Relaxed crystal structures

Sc2NbC2Se (P-3m1), relaxed in r2SCAN:
{"group": "P-3m1", "cell": {"a": 3.342, "c": 8.785}, "sites": [["Se", "1a", 0, 0, 0], ["Sc", "2d", "1/3", "2/3", 0.2166], ["C", "2d", "1/3", "2/3", 0.6441], ["Nb", "1b", 0, 0, 0.5]]}

Sc2MoC2Se (P-3m1), relaxed in r2SCAN:
{"group": "P-3m1", "cell": {"a": 3.312, "c": 8.645}, "sites": [["Se", "1a", 0, 0, 0], ["Sc", "2d", "1/3", "2/3", 0.2225], ["C", "2d", "1/3", "2/3", 0.6391], ["Mo", "1b", 0, 0, 0.5]]}

Sc2ZrN2Se (P-3m1), relaxed in r2SCAN:
{"group": "P-3m1", "cell": {"a": 3.36, "c": 8.68}, "sites": [["Se", "1a", 0, 0, 0], ["Sc", "2d", "1/3", "2/3", 0.2196], ["N", "2d", "1/3", "2/3", 0.6539], ["Zr", "1b", 0, 0, 0.5]]}

Sc7Se6S (R-3), relaxed in r2SCAN:
{"group": "R-3", "cell": {"a": 10.16, "c": 9.421}, "sites": [["S", "3a", 0, 0, 0], ["Se", "18f", 0.1375, 0.428, 0.0029], ["Sc", "3b", 0, 0, 0.5], ["Sc", "18f", 0.1761, 0.2185, 0.1528]]}

Sc3ZrSe4 (Pm-3m), relaxed in r2SCAN:
{"group": "Pm-3m", "cell": {"a": 5.463}, "sites": [["Zr", "1a", 0, 0, 0], ["Sc", "3c", 0, 0.5, 0.5], ["Se", "1b", 0.5, 0.5, 0.5], ["Se", "3d", 0.5, 0, 0]]}
